Relaxed structures: P-3m1 BaMg2Bi2(0001) on Pnnm CaBr2(110)

4 cells of BaMg2Bi2(0001) on 2 of CaBr2(110), with [1-100] along [001]; the film is strained by +2.9% and −1.8% in the plane and −0.3% along its normal. The learned potential PET-MAD placed the film on the substrate, for up to three pairs of terminations. DFT then relaxed up to 6 Å on each side of the interface, with the rest of the substrate held and the rest of the film rigid, and the same atoms of each slab alone.

The interface (12 Ba, 24 Bi, 32 Br, 16 Ca and 24 Mg atoms), relaxed in r2SCAN+rVV10:
108
Lattice="8.6662 0 0 0 9.5426 0 0 0 56" pbc="T T F"
Br 4.332 9.337 6.625
Br 8.665 9.337 6.625
Br 2.167 5.943 7.856
Br 6.5 5.943 7.856
Ca 2.165 8.947 8.367
Ca 6.498 8.947 8.367
Ca 0.002 4.182 8.597
Ca 4.335 4.182 8.597
Br 2.17 2.339 8.921
Br 6.503 2.339 8.921
Br 4.332 8.627 10.358
Br 8.665 8.627 10.358
Br 0 4.705 11.354
Br 4.333 4.705 11.354
Br 2.167 1.468 12.972
Br 6.5 1.468 12.972
Ca 2.167 4.346 13.216
Ca 6.5 4.346 13.216
Ca 0 9.117 13.216
Ca 4.333 9.117 13.216
Br 2.167 7.224 13.46
Br 6.5 7.224 13.46
Br 0 4.186 15.118
Br 4.333 4.186 15.118
Br 0 9.49 16.08
Br 4.333 9.49 16.08
Br 2.167 6.452 17.738
Br 6.5 6.452 17.738
Ca 0 4.559 17.983
Ca 4.333 4.559 17.983
Ca 2.167 9.33 17.983
Ca 6.5 9.33 17.983
Br 2.167 2.665 18.227
Br 6.5 2.665 18.227
Br 0.004 9.076 19.899
Br 4.329 9.183 19.928
Br 4.356 5.018 20.795
Br 0.047 5.07 20.793
Br 2.05 1.846 22.412
Br 6.634 1.825 22.525
Ca 2.208 4.774 22.712
Ca 6.546 4.761 22.681
Ca 4.323 0.141 22.828
Ca 0.015 9.37 22.778
Br 6.387 7.662 23.026
Br 2.29 7.681 23.245
Br 4.392 4.244 24.431
Br 0.04 4.722 24.498
Mg 4.172 3.494 27.024
Mg 8.496 5.736 27.016
Mg 8.422 1.093 27.114
Mg 4.098 8.125 27.091
Bi 2.66 1.04 27.38
Bi 6.993 8.186 27.443
Bi 2.647 5.806 27.841
Bi 6.979 3.418 27.872
Ba 1.179 8.204 29.945
Ba 5.508 1.014 29.951
Ba 1.211 3.408 29.972
Ba 5.539 5.82 29.974
Bi 8.378 1.033 32.136
Bi 4.045 3.418 32.136
Bi 8.378 5.804 32.136
Bi 4.045 8.19 32.136
Mg 2.578 1.032 33.066
Mg 6.911 3.418 33.066
Mg 2.578 5.804 33.066
Mg 6.911 8.189 33.066
Mg 8.405 1.03 35.079
Mg 4.072 3.416 35.079
Mg 8.405 5.802 35.079
Mg 4.072 8.187 35.079
Bi 2.604 1.032 36.006
Bi 6.937 3.417 36.006
Bi 2.604 5.803 36.006
Bi 6.937 8.189 36.006
Ba 5.492 1.032 38.184
Ba 1.159 3.418 38.184
Ba 5.492 5.803 38.184
Ba 1.159 8.189 38.184
Bi 8.378 1.033 40.362
Bi 4.045 3.418 40.362
Bi 8.378 5.804 40.362
Bi 4.045 8.19 40.362
Mg 2.578 1.032 41.292
Mg 6.911 3.418 41.292
Mg 2.578 5.804 41.292
Mg 6.911 8.189 41.292
Mg 8.405 1.03 43.305
Mg 4.072 3.416 43.305
Mg 8.405 5.802 43.305
Mg 4.072 8.187 43.305
Bi 2.604 1.032 44.232
Bi 6.937 3.417 44.232
Bi 2.604 5.803 44.232
Bi 6.937 8.189 44.232
Ba 5.471 1.035 46.427
Ba 1.138 3.421 46.427
Ba 5.471 5.806 46.427
Ba 1.138 8.192 46.427
Bi 8.351 1.032 48.721
Bi 4.018 3.417 48.721
Bi 8.351 5.803 48.721
Bi 4.018 8.189 48.721
Mg 2.537 1.033 49.264
Mg 6.87 3.418 49.264
Mg 2.537 5.804 49.264
Mg 6.87 8.19 49.264

The strained slab of P-3m1 BaMg2Bi2(0001) alone (12 Ba, 24 Bi and 24 Mg atoms), relaxed in r2SCAN+rVV10:
60
Lattice="8.6662 0 0 0 9.5426 0 0 0 35.84" pbc="T T F"
Mg 8.474 1.042 6.821
Mg 4.141 3.429 6.821
Mg 8.473 5.814 6.821
Mg 4.14 8.2 6.821
Bi 2.667 1.043 7.385
Bi 7 3.428 7.384
Bi 2.667 5.814 7.383
Bi 7 8.2 7.386
Ba 5.55 1.044 9.694
Ba 1.216 3.429 9.692
Ba 5.549 5.815 9.694
Ba 1.216 8.2 9.691
Bi 8.402 1.045 11.871
Bi 4.069 3.43 11.871
Bi 8.402 5.816 11.871
Bi 4.069 8.202 11.871
Mg 2.602 1.044 12.801
Mg 6.934 3.43 12.801
Mg 2.602 5.816 12.801
Mg 6.934 8.201 12.801
Mg 8.428 1.042 14.814
Mg 4.095 3.428 14.814
Mg 8.428 5.814 14.814
Mg 4.095 8.199 14.814
Bi 2.627 1.044 15.741
Bi 6.961 3.429 15.741
Bi 2.627 5.815 15.741
Bi 6.961 8.201 15.741
Ba 5.515 1.044 17.919
Ba 1.182 3.43 17.919
Ba 5.515 5.815 17.919
Ba 1.182 8.201 17.919
Bi 8.402 1.045 20.098
Bi 4.069 3.43 20.098
Bi 8.402 5.816 20.098
Bi 4.069 8.202 20.098
Mg 2.602 1.044 21.027
Mg 6.934 3.43 21.027
Mg 2.602 5.816 21.027
Mg 6.934 8.201 21.027
Mg 8.428 1.042 23.041
Mg 4.095 3.428 23.041
Mg 8.428 5.814 23.041
Mg 4.095 8.199 23.041
Bi 2.627 1.044 23.968
Bi 6.961 3.429 23.968
Bi 2.627 5.815 23.968
Bi 6.961 8.201 23.968
Ba 5.494 1.047 26.163
Ba 1.161 3.433 26.163
Ba 5.494 5.818 26.163
Ba 1.161 8.204 26.163
Bi 8.374 1.044 28.457
Bi 4.041 3.429 28.457
Bi 8.374 5.815 28.457
Bi 4.041 8.201 28.457
Mg 2.56 1.045 29
Mg 6.893 3.43 29
Mg 2.56 5.816 29
Mg 6.893 8.201 29
